Relaxed structures: amorphous SiO2/HfO2 with an oxide layer of 75% Ac and 25% Ta

Each slab has the added oxide between SiO2 below and HfO2 above. Learned potentials melted, quenched and relaxed it. DFT then relaxed only its middle, for up to 12 steps.

A slab (Ac6Hf24O110Si24Ta2), relaxed in r2SCAN:
166
Lattice="10.5 0 0 0 10.5 0 0 0 30" pbc="T T F"
O 1.223 1.496 5.409
O 0.797 4.043 5.402
O 8.543 4.627 5.378
O 10.306 6.548 5.4
O 5.775 4.204 5.639
O 3.434 2.932 5.693
O 0.224 9.252 5.737
Si 10.056 5 5.882
Si 1.808 2.898 6.018
Si 1.114 0.074 6.19
Si 7.151 4.893 6.202
O 6.842 6.506 6.234
O 2.092 7.518 6.23
O 2.669 10.062 6.243
Si 0.482 7.724 6.282
O 4.549 8.046 6.54
Si 4.738 3.371 6.596
Si 3.081 8.616 6.878
Si 5.918 7.465 7.171
O 5.706 2.26 7.366
O 10.038 4.964 7.513
O 0.391 0.531 7.558
O 7.397 4.171 7.649
O 8.363 1.619 7.743
O 1.788 3.089 7.655
O 6.677 8.809 7.653
O 4.088 4.281 7.792
O 0.072 7.45 7.857
Si 7.131 2.637 8.133
Si 9.507 0.617 8.366
O 2.691 8.867 8.443
Si 2.647 4.184 8.528
O 1.87 5.605 8.517
Si 0.286 5.98 8.538
O 5.611 6.534 8.463
O 8.942 9.605 8.47
Si 7.537 9.067 8.998
O 6.975 2.484 9.738
O 6.96 10.373 9.846
O 10.193 0.815 9.927
O 2.635 3.653 10.035
O 10.228 6.091 10.038
Si 5.731 7.144 10.015
O 7.237 7.835 9.965
Si 2.816 8.54 9.981
O 4.377 8.14 10.252
O 10.21 8.757 10.649
O 2.081 9.88 10.617
Si 6.719 1.203 10.732
O 1.936 7.377 10.747
Si 0.442 10.187 10.896
Si 0.302 7.287 10.976
O 5.22 1.26 11.313
O 5.906 6.253 11.336
Ac 1.63 2.744 11.932
O 7.693 1.318 12.025
O 0.44 0.159 12.428
O 10.428 6.92 12.46
O 3.039 0.867 12.672
Si 4.483 1.584 12.731
O 5.679 8.526 12.7
Si 6.233 7.032 12.813
O 4.225 3.134 13.024
O 7.861 6.992 13.168
Ac 3.456 8.988 13.227
O 9.779 2.317 13.321
Si 8.194 1.983 13.411
O 1.281 4.497 13.499
Si 9.372 7.321 13.651
O 5.296 0.757 13.913
O 5.332 6.219 13.872
O 7.412 3.258 13.999
O 9.688 8.803 14.2
Hf 10.399 0.312 14.454
O 2.131 7.365 14.467
O 8.301 0.939 14.73
Ta 1.542 5.689 14.829
O 9.979 6.294 14.794
Ac 5.332 4.21 14.905
O 1.521 10.111 15.442
Si 4.819 0.445 15.461
O 4.378 9.363 15.516
O 0.556 1.978 15.573
Ac 9.319 3.85 15.695
O 3.682 1.526 15.774
O 3.03 4.863 15.772
O 7.512 5.481 15.984
O 6.116 0.634 16.386
O 9.544 10.17 16.434
O 0.708 5.365 16.593
Ac 0.394 8.236 16.712
Ta 7.959 0.553 16.828
Hf 1.96 1.415 16.839
O 5.576 6.893 17.085
Si 7.065 6.26 17.307
Hf 4.152 8.257 17.287
O 2.611 7.078 17.419
O 8.299 2.2 17.532
Hf 2.377 4.889 17.72
O 1.038 3.074 18.001
O 3.478 3.067 18.002
O 7.976 7.466 17.983
O 3.883 10.195 18.019
O 1.213 0.197 18.219
O 7.095 5.036 18.421
O 7.683 10.142 18.514
O 3.904 5.263 19.23
O 0.511 8.284 19.243
O 0.964 5.282 19.322
O 4.442 8.178 19.322
Hf 4.238 3.268 19.798
Hf 7.748 8.41 19.822
O 5.154 1.51 19.87
Hf 0.574 3.269 19.896
Hf 4.313 10.156 19.928
Hf 0.636 10.186 20.005
O 10.201 1.505 20.086
Ac 7.698 1.453 20.236
Hf 7.664 5.295 20.279
Hf 4.316 6.644 20.541
Hf 0.614 6.782 20.502
O 9.026 6.814 20.452
O 6.405 6.894 20.478
O 2.441 3.338 20.736
O 9.27 3.983 20.699
O 6.176 9.551 20.722
O 6.025 4.016 20.762
O 9.247 9.506 20.753
O 2.481 9.86 20.751
O 2.479 7.07 21.053
O 0.692 0.198 22.408
O 4.198 0.194 22.403
O 7.703 0.195 22.403
O 0.701 5.45 22.417
O 4.208 5.449 22.409
O 7.702 5.447 22.412
O 0.699 2.924 22.606
O 4.202 2.921 22.594
O 7.701 2.92 22.603
O 0.697 8.169 22.609
O 4.198 8.169 22.602
O 7.702 8.167 22.605
Hf 2.452 4.04 22.893
Hf 5.952 4.038 22.891
Hf 9.449 4.039 22.899
Hf 2.448 9.287 22.892
Hf 5.95 9.283 22.886
Hf 9.448 9.287 22.892
Hf 7.699 1.447 23.989
Hf 0.698 1.451 23.993
Hf 4.2 1.452 23.985
Hf 0.699 6.703 24.002
Hf 4.201 6.7 23.995
Hf 7.699 6.699 23.999
O 2.448 0.159 24.36
O 5.951 0.155 24.355
O 9.445 0.156 24.366
O 2.453 2.6 24.415
O 5.947 2.597 24.416
O 9.447 2.598 24.423
O 2.458 5.408 24.367
O 5.951 5.405 24.368
O 9.449 5.407 24.374
O 5.949 7.849 24.419
O 2.449 7.851 24.423
O 9.447 7.851 24.427

A slab (Ac6Hf24O110Si24Ta2), relaxed in r2SCAN:
166
Lattice="10.5 0 0 0 10.5 0 0 0 30" pbc="T T F"
O 5.078 5.465 5.347
O 4.267 8.167 5.293
O 4.216 2.88 5.422
O 3.462 0.288 5.536
O 9.48 2.924 5.733
O 1.594 2.156 5.816
O 6.843 3.628 5.786
O 1.657 8.867 5.932
Si 5.261 3.991 6.047
Si 5.203 6.975 5.972
Si 3.259 9.254 6.043
Si 3.172 1.799 6.093
O 6.788 7.422 6.075
O 10.28 0.239 6.169
O 8.656 5.58 6.256
O 9.494 8.159 6.305
Si 0.085 1.847 6.365
Si 8.335 3.964 6.36
Si 8.275 7.118 6.737
Si 0.212 9.227 6.656
O 4.516 6.729 7.412
O 3.715 9.208 7.614
O 3.427 1.845 7.703
O 4.916 3.97 7.659
O 8.313 3.641 7.941
O 0.013 2.103 7.966
O 0.502 9.185 8.274
O 8.092 7.309 8.357
Si 3.869 7.798 8.412
Si 4.4 2.756 8.632
Si 9.313 2.744 8.834
O 2.362 7.375 8.84
O 5.733 1.923 9.027
Si 1.104 8.17 9.377
O 8.267 1.73 9.612
O 10.484 7.049 9.644
Si 8.888 7.244 9.773
O 3.578 3.191 9.906
O 4.631 7.797 9.864
O 9.834 3.719 9.998
Si 6.819 2.214 10.184
O 8.383 5.934 10.532
O 6.776 3.822 10.563
O 8.722 8.639 10.593
O 1.684 8.95 10.665
O 1.479 4.37 10.985
O 3.745 5.504 10.997
Si 3.016 4.083 11.098
Si 4.602 6.837 11.175
Si 7.219 5.173 11.307
O 6.286 1.451 11.496
Si 0.063 3.753 11.456
O 6.108 6.345 11.468
O 2.336 0.62 12.038
Si 9.013 9.201 12.095
Si 1.602 9.678 12.09
O 10.466 2.345 12.157
O 8.289 0.141 12.276
O 0.024 9.784 12.404
O 3.266 3.245 12.48
O 10.082 4.902 12.548
O 4.219 7.498 12.592
Si 6.787 0.547 12.743
O 7.549 4.917 12.876
Si 2.786 1.758 13.117
O 8.591 8.177 13.205
O 5.907 9.757 13.16
O 2.163 8.845 13.357
Si 8.975 4.836 13.728
O 4.15 1.354 13.867
Si 3.296 7.825 13.932
O 6.918 1.302 14.171
Ac 9.88 1.327 14.235
Ac 6.645 7.294 14.21
O 1.754 2.087 14.291
O 8.988 3.47 14.577
O 2.693 6.491 14.582
O 8.916 6.021 14.816
O 4.341 8.546 14.947
Hf 5.243 0.168 15.003
Ac 3.673 4.024 15.162
O 5.724 5.226 15.389
O 6.596 9.284 16.018
Ac 0.53 6.663 16.122
O 1.68 4.54 16.256
O 5.513 1.866 16.4
Ac 7.335 3.697 16.48
O 3.87 0.084 16.565
O 0.411 1.477 16.611
O 8.224 1.19 16.675
O 1.807 8.755 16.698
O 9.167 8.879 17.112
Hf 1.787 0.138 17.268
Ta 7.708 10.11 17.332
O 9.749 4.653 17.383
O 2.714 2.069 17.492
Hf 0.838 3.262 17.512
Ac 4.233 8.35 17.659
Ta 4.496 1.57 18.012
O 4.755 3.554 18.122
O 5.951 10.42 18.346
O 0.219 6.82 18.736
O 5.467 6.49 18.787
O 7.628 3.905 18.898
O 2.211 4.011 18.919
O 2.848 6.72 18.921
O 0.607 10.21 18.892
O 3.203 10.447 18.949
Hf 9.721 8.555 19.096
Hf 3.993 5.069 19.294
O 8.212 9.964 19.313
O 10.358 3.104 19.401
Hf 9.324 5.109 19.353
O 8.291 7.022 19.466
O 5.389 1.748 19.917
Hf 6.592 0.048 20.405
Hf 6.574 6.658 20.465
Hf 1.531 6.86 20.494
Hf 1.827 10.194 20.517
Hf 6.711 3.313 20.552
Hf 1.361 3.494 20.635
O 5.387 4.858 20.746
O 6.238 8.606 20.705
O 0.222 5.256 20.818
O 0.291 8.556 20.782
O 2.282 1.634 21.005
O 7.768 1.597 21.073
O 7.971 5.027 21.08
O 2.776 5.126 21.068
O 2.828 8.538 21.051
O 1.521 3.342 22.701
O 6.768 3.343 22.701
O 1.52 6.843 22.699
O 6.771 6.839 22.699
O 1.521 10.344 22.699
O 6.77 10.341 22.7
O 4.048 3.346 22.899
O 9.298 3.337 22.9
O 4.049 6.844 22.898
O 9.299 6.841 22.897
O 4.048 10.343 22.9
O 9.3 10.34 22.899
Hf 2.938 1.594 23.184
Hf 8.187 1.589 23.185
Hf 2.937 5.095 23.184
Hf 8.188 5.09 23.184
Hf 2.938 8.592 23.184
Hf 8.189 8.591 23.184
Hf 0.274 3.338 24.287
Hf 5.523 3.343 24.288
Hf 0.273 6.839 24.286
Hf 5.526 6.841 24.286
Hf 0.277 10.339 24.287
Hf 5.523 10.341 24.287
O 1.572 1.59 24.657
O 4.378 1.595 24.712
O 6.818 1.591 24.656
O 9.63 1.588 24.712
O 1.572 5.093 24.658
O 4.381 5.095 24.711
O 6.822 5.094 24.659
O 9.631 5.089 24.709
O 1.572 8.591 24.657
O 4.38 8.592 24.711
O 6.821 8.594 24.656
O 9.63 8.589 24.711

A slab (Ac6Hf24O110Si24Ta2), relaxed in r2SCAN:
166
Lattice="10.5 0 0 0 10.5 0 0 0 30" pbc="T T F"
O 6.141 0.869 5.24
O 5.346 5.989 5.418
O 4.824 8.987 5.361
O 8.602 1.873 5.527
O 6.362 3.542 5.467
O 3.577 0.885 5.861
Si 7.016 2.098 5.867
Si 4.957 0.007 5.968
O 0.947 1.643 6.001
O 10.083 3.88 5.99
Si 5.143 7.518 6.028
O 1.465 5.712 6.095
O 9.335 6.486 6.051
Si 9.977 2.309 6.336
Si 5.979 4.816 6.397
Si 10.425 5.354 6.546
O 6.708 7.78 6.508
Si 2.174 0.802 6.681
O 1.809 9.721 6.653
Si 7.979 6.825 6.926
O 3.753 7.246 6.891
O 7.331 5.355 7.116
Si 2.366 6.455 7.245
O 6.782 2.084 7.48
O 5.356 10.391 7.566
O 5.014 4.557 7.677
O 1.222 7.476 7.79
O 9.706 1.882 7.882
Si 1.21 9.049 8
O 10.347 5.186 8.162
O 8.545 7.534 8.246
Si 6.513 0.741 8.337
O 2.41 1.189 8.277
O 10.334 9.829 8.275
O 2.702 5.34 8.372
O 7.905 10.429 8.355
Si 9.359 0.531 8.717
Si 4.13 4.897 8.993
O 2.134 9.317 9.319
Si 2.835 0.233 9.561
O 3.678 3.465 9.724
Si 9.929 5.162 9.765
Si 8.35 7.647 9.823
O 6.335 1.214 9.864
O 0.988 3.07 9.968
O 4.685 5.907 10.107
O 4.285 10.381 10.146
O 9.601 1.066 10.22
O 9.168 3.763 10.171
O 8.733 6.152 10.267
O 6.838 8.043 10.254
Si 2.444 2.842 10.571
O 9.343 8.692 10.582
Si 10.09 2.551 10.704
O 0.677 5.575 10.74
O 2.316 1.178 10.774
Si 5.414 0.634 11.055
Si 4.362 6.112 11.718
Si 6.511 8.356 11.827
O 4.977 1.92 11.925
O 2.804 6.507 11.945
O 6.093 9.948 11.941
O 2.689 3.198 12.131
Si 1.18 6.205 12.186
Si 9.484 8.557 12.231
O 10.253 2.455 12.284
O 5.316 7.332 12.254
O 4.792 4.69 12.415
O 0.276 7.575 12.423
O 7.916 8.127 12.64
Si 4.235 3.177 12.738
O 9.783 9.9 13.052
Ac 1.363 0.652 13.238
O 0.984 5.28 13.459
O 3.15 9.754 14.089
O 4.195 2.781 14.249
Ac 9.641 3.955 14.261
O 8.692 6.107 14.727
O 0.174 1.557 15.01
O 6.059 9.496 14.956
Ac 8.177 0.212 15.12
O 7.69 2.857 15.484
Ta 4.308 9.402 15.466
O 8.845 8.767 16.097
Ta 8.455 6.984 16.307
Ac 4.685 2.873 16.576
O 2.293 3.135 16.626
O 3.609 8.09 16.686
O 4.044 0.206 16.765
O 10.029 3.578 16.782
O 6.713 6.635 16.79
Hf 0.802 1.897 16.921
Ac 1.969 5.592 17.185
O 6.672 1.25 17.296
O 9.915 6.244 17.316
O 1.403 10.484 17.329
Hf 8.276 2.837 17.363
O 9.352 1.072 17.464
O 4.179 4.977 17.757
Hf 2.786 9.463 18.109
O 1.717 7.755 18.628
O 7.898 4.478 18.692
O 4.724 2.134 18.976
Ac 5.718 6.331 18.951
O 8.158 7.278 19.032
Hf 6.216 0.784 19.14
O 0.673 2.101 19.081
Hf 9.45 5.713 19.238
O 7.979 2.042 19.345
O 0.849 5.011 19.256
Hf 9.633 0.722 19.548
O 4.791 9.703 19.487
O 7.718 10.068 19.801
O 2.201 9.838 20.069
O 10.104 9.456 20.332
Hf 1.143 8.109 20.501
Hf 0.837 3.425 20.591
O 5.97 4.372 20.606
Hf 4.38 3.022 20.72
Hf 8.197 8.35 20.686
Hf 7.694 3.405 20.767
O 2.729 4.008 20.759
O 9.474 4.361 20.823
O 9.899 7.007 21.026
O 6.263 1.767 21.179
O 9.857 1.809 21.225
O 6.502 7.371 21.179
O 2.981 7.704 21.224
Hf 3.829 9.713 21.193
O 3.254 1.305 21.273
O 1.121 3.09 22.834
O 4.614 3.092 22.833
O 8.122 3.089 22.831
O 1.119 8.339 22.829
O 4.614 8.341 22.829
O 8.122 8.339 22.827
O 1.123 0.563 23.024
O 4.622 0.567 23.023
O 8.123 0.564 23.025
O 1.125 5.811 23.025
O 4.622 5.815 23.024
O 8.124 5.813 23.019
Hf 2.872 1.684 23.317
Hf 6.373 1.681 23.316
Hf 9.874 1.681 23.317
Hf 2.872 6.932 23.316
Hf 6.374 6.931 23.311
Hf 9.875 6.93 23.312
Hf 1.123 4.346 24.418
Hf 4.622 4.349 24.416
Hf 8.124 4.347 24.412
Hf 1.122 9.594 24.414
Hf 4.622 9.598 24.414
Hf 8.123 9.594 24.412
O 2.874 0.247 24.843
O 6.372 0.245 24.842
O 9.873 0.244 24.844
O 2.872 3.056 24.789
O 6.372 3.057 24.783
O 9.873 3.054 24.787
O 2.875 5.498 24.846
O 6.376 5.497 24.839
O 9.872 5.496 24.841
O 2.87 8.306 24.785
O 6.373 8.305 24.779
O 9.872 8.303 24.782

A slab (Ac6Hf24O110Si24Ta2), relaxed in r2SCAN:
166
Lattice="10.5 0 0 0 10.5 0 0 0 30" pbc="T T F"
O 1.266 4.502 5.341
O 0.423 7.21 5.45
O 9.204 5.132 5.518
O 2.024 1.841 5.667
O 6.231 4.824 5.706
O 1.295 9.807 5.735
O 7.524 7.031 5.775
Si 0.225 5.643 5.906
O 9.134 9.117 5.89
O 6.347 9.361 5.856
O 3.734 3.728 6.05
Si 7.704 5.474 6.113
Si 2.143 3.384 6.17
Si 0.193 8.676 6.175
Si 7.675 8.526 6.337
O 3.873 10.435 6.258
Si 2.305 0.413 6.4
Si 4.957 4.532 6.735
Si 5.14 9.681 6.932
O 4.251 5.845 7.373
O 0.579 5.734 7.5
O 1.551 3.405 7.712
O 7.866 5.01 7.661
O 4.654 8.32 7.671
O 0.396 8.59 7.766
O 2.048 0.667 7.984
O 5.615 3.677 7.952
O 7.579 8.41 7.962
O 5.914 10.472 8.133
O 7.849 2.363 8.401
Si 7.139 3.821 8.481
Si 4.088 7.032 8.461
Si 1.022 4.642 8.624
O 2.556 7.418 8.811
Si 7.001 9.549 8.956
Si 1.189 8.236 9.114
O 8.194 0.032 9.414
Si 2.312 0.449 9.534
O 10.408 4.224 9.78
O 2.116 5.009 9.8
O 3.879 0.392 9.905
Si 7.782 1.569 9.851
O 4.785 6.68 9.886
O 7.231 4.356 9.98
O 1.543 9.584 9.961
O 0.173 7.471 10.088
O 6.449 8.955 10.344
O 1.635 1.646 10.373
O 6.19 1.667 10.378
Si 4.827 1.093 11.046
O 8.807 1.86 11.005
Si 1.014 4.587 10.953
O 8.532 6.543 11.09
Si 7.605 5.213 11.271
Si 4.87 6.512 11.532
Si 10.021 7.027 11.498
O 3.795 2.118 11.825
Si 2.153 1.996 11.891
O 6.188 5.628 11.888
O 0.494 5.755 11.955
Si 6.173 9.163 11.956
O 5.247 0.001 12.148
O 1.597 3.558 12.064
O 8.533 4.277 12.198
O 3.58 5.877 12.229
Ac 9.701 0.133 12.287
O 5.165 7.932 12.293
O 10.118 8.062 12.711
O 1.42 1.068 12.926
O 7.442 9.328 12.913
Si 8.477 3.817 13.724
O 8.696 2.146 13.806
Ac 2.244 5.344 13.985
O 7.06 4.117 14.355
O 9.663 4.63 14.549
O 9.346 10.389 14.988
Si 8.588 1.293 15.226
O 2.056 7.394 15.206
Ac 9.79 7.937 15.306
O 7.089 1.073 15.827
O 3.793 4.579 15.838
O 3.642 9.74 15.809
Ac 5.974 9.296 16.006
O 1.267 3.454 16.072
O 9.39 2.261 16.25
Ac 6.059 3.438 16.275
Hf 9.814 4.283 16.575
Ta 2.641 8.451 16.636
O 7.581 7.548 16.669
O 0.801 9.082 16.822
O 3.985 2.094 16.906
O 0.073 6.168 16.856
Ta 2.787 3.586 17.064
O 7.972 4.718 17.157
O 4.365 7.561 17.16
Ac 0.409 0.796 17.734
Hf 7.491 6.341 18.263
O 5.634 5.047 18.413
O 2.728 10.112 18.442
O 2.618 4.907 18.499
O 2.248 7.455 18.52
O 8.933 10.02 18.543
O 5.757 10.266 18.527
O 2.219 2.328 18.597
O 5.983 2.315 18.632
O 10.266 4.384 18.603
Hf 4.083 1.21 18.835
O 9.095 2.114 18.762
Hf 0.509 6.33 18.913
Hf 4.171 6.469 18.944
Hf 7.523 1.041 19.161
O 9.11 7.184 19.151
O 6.143 7.447 19.285
Hf 2.262 9.042 20.125
Hf 9.337 3.487 20.224
Hf 5.875 3.81 20.151
Hf 9.464 9.015 20.178
Hf 5.627 9.105 20.23
O 4.062 2.652 20.274
Hf 2.169 3.641 20.266
O 0.637 7.849 20.345
O 7.641 5.008 20.353
O 3.957 7.921 20.374
O 0.547 10.312 20.461
O 4.215 5.197 20.639
O 4.083 10.469 20.627
O 7.496 2.407 20.667
O 0.564 2.613 20.678
O 0.798 5.243 20.653
O 7.526 10.066 20.657
O 2.349 4.004 22.291
O 5.853 3.995 22.294
O 9.349 3.999 22.291
O 2.344 9.25 22.29
O 5.851 9.246 22.296
O 9.341 9.249 22.294
O 2.35 1.274 22.492
O 5.85 1.271 22.499
O 9.348 1.274 22.494
O 2.348 6.526 22.476
O 5.847 6.52 22.484
O 9.345 6.524 22.48
Hf 0.597 0.16 22.78
Hf 4.098 0.16 22.786
Hf 7.598 0.157 22.787
Hf 0.596 5.409 22.768
Hf 4.095 5.407 22.774
Hf 7.597 5.404 22.774
Hf 2.35 2.745 23.876
Hf 5.851 2.742 23.881
Hf 9.351 2.745 23.878
Hf 2.346 7.99 23.87
Hf 5.848 7.987 23.874
Hf 9.346 7.988 23.873
O 0.599 4.034 24.242
O 4.097 4.033 24.246
O 7.601 4.032 24.249
O 0.592 9.279 24.245
O 4.092 9.278 24.248
O 0.601 1.594 24.307
O 4.099 1.593 24.313
O 7.601 1.591 24.315
O 0.597 6.838 24.296
O 4.094 6.838 24.3
O 7.596 6.836 24.301
O 7.595 9.276 24.254

A slab (Ac6Hf24O110Si24Ta2), relaxed in r2SCAN:
166
Lattice="10.5 0 0 0 10.5 0 0 0 30" pbc="T T F"
O 4.432 2.27 5.323
O 1.666 3.479 5.44
O 6.175 0.134 5.608
O 7.003 2.709 5.741
O 9.395 3.806 5.667
Si 5.783 1.675 6.05
O 8.606 9.774 5.992
Si 3.135 2.977 6.056
O 7.207 5.324 6.283
O 6.801 7.912 6.265
O 0.163 8.031 6.315
Si 0.353 3.848 6.391
Si 7.929 3.869 6.393
Si 7.053 9.508 6.434
O 0.58 0.2 6.548
O 3.737 4.37 6.621
Si 10.016 9.482 6.731
O 2.503 6.864 6.767
O 0.433 5.36 7.008
O 2.725 1.775 7.061
Si 6.63 6.561 7.17
Si 0.928 6.899 7.221
Si 3.577 5.791 7.367
O 0.365 2.667 7.538
O 5.041 6.431 7.458
Si 1.262 1.297 7.551
O 5.627 1.62 7.684
O 8.175 3.65 7.98
O 6.676 9.743 8.007
O 9.646 9.429 8.299
O 7.392 6.573 8.614
Si 6.426 0.661 8.742
O 2.892 5.455 8.798
O 0.65 7.372 8.776
O 1.536 0.612 8.98
O 7.923 1.244 9.005
Si 8.101 2.83 9.342
Si 10.209 8.476 9.48
O 1.086 4.23 9.85
Si 8.133 6.465 10.046
O 5.631 0.337 10.122
O 6.864 3.44 10.222
O 9.292 5.36 10.176
O 9.432 2.839 10.256
Si 2.408 5.074 10.275
O 8.939 7.871 10.311
Si 1.583 0.157 10.518
O 0.677 9.236 10.553
Si 10.277 4.192 10.737
O 3.46 3.978 10.819
O 3.135 10.228 10.883
O 7.016 5.993 11.136
O 2.117 6.26 11.303
Si 4.562 0.387 11.352
O 0.966 1.045 11.641
Si 6.806 4.401 11.551
O 4.514 1.892 11.853
Si 4.058 3.417 12.198
O 0.107 3.988 12.279
O 5.43 4.321 12.404
O 7.888 3.921 12.619
Ac 9.491 1.808 12.719
O 5.033 10.009 12.67
Ac 1.649 8.008 12.833
O 3.185 3.467 13.496
O 0.162 6.499 14.186
O 2.851 9.88 14.25
Si 4.439 9.972 14.2
O 3.085 6.894 14.385
O 10.303 9.03 14.519
Ac 1.314 4.329 14.552
O 8.089 1.18 14.672
O 0.369 1.77 14.735
Ac 7.332 4.878 14.797
O 9.354 3.811 14.946
O 5.078 8.625 14.95
O 5.074 0.695 15.098
O 8.255 7.301 15.139
Si 9.874 7.565 15.099
Si 4.107 7.364 15.501
O 5.194 6.135 15.85
Ac 7.587 9.707 15.932
Ta 9.237 2.16 15.986
O 5.23 3.238 16.045
Ac 1.354 0.072 16.203
Si 4.989 1.65 16.44
O 2.895 4.593 16.501
O 9.509 0.288 16.666
O 10.333 7.57 16.694
O 7.709 2.969 16.845
O 3.44 7.785 16.921
Ta 4.539 4.785 17.12
O 3.536 1.511 17.178
O 0.119 2.594 17.247
O 6.079 1.013 17.495
O 6.122 5.812 18.465
O 8.304 8.906 18.518
O 1.561 9.012 18.521
O 5.013 3.374 18.616
Hf 10.288 7.865 18.629
O 3.653 5.574 18.739
Hf 7.082 2.441 18.77
O 1.544 1.083 18.923
O 8.742 3.677 18.925
Hf 3.151 7.655 18.938
O 8.702 1.206 18.991
O 1.72 3.586 18.973
O 5.16 8.505 18.985
Hf 3.233 2.32 19.122
Hf 10.428 2.565 19.225
Hf 6.956 7.509 19.26
O 1.256 6.648 19.389
O 8.9 6.552 19.4
Hf 5.112 4.964 20.27
Hf 1.516 10.19 20.319
Hf 8.534 10.248 20.302
Hf 8.488 4.896 20.421
Hf 1.919 5.005 20.36
O 10.248 9.096 20.369
O 6.61 0.977 20.463
O 6.778 3.732 20.467
O 3.223 9.057 20.506
Hf 5.14 9.958 20.489
O 3.574 1.03 20.654
O 3.527 3.733 20.715
O 10.454 4.28 20.662
O 6.943 8.969 20.777
O 10.396 1.17 20.888
O 6.78 6.306 20.899
O 3.496 6.436 20.896
O 1.635 5.242 22.489
O 5.134 5.245 22.487
O 8.644 5.244 22.488
O 1.637 10.492 22.488
O 5.138 10.496 22.488
O 8.644 10.492 22.488
O 1.636 2.521 22.684
O 5.133 2.523 22.681
O 8.633 2.521 22.686
O 1.632 7.771 22.687
O 5.132 7.772 22.684
O 8.63 7.77 22.686
Hf 3.384 1.409 22.971
Hf 6.882 1.411 22.972
Hf 10.385 1.407 22.971
Hf 3.382 6.66 22.973
Hf 6.881 6.659 22.974
Hf 10.382 6.658 22.974
Hf 1.636 3.994 24.073
Hf 5.133 3.995 24.071
Hf 8.637 3.994 24.072
Hf 1.633 9.245 24.073
Hf 5.133 9.245 24.073
Hf 8.634 9.244 24.073
O 3.383 0.04 24.444
O 6.885 0.039 24.442
O 10.385 0.038 24.446
O 3.383 5.29 24.446
O 6.884 5.288 24.443
O 10.386 5.289 24.448
O 3.385 2.849 24.497
O 6.881 2.849 24.497
O 10.385 2.848 24.495
O 3.384 8.1 24.498
O 6.879 8.098 24.5
O 10.381 8.098 24.498
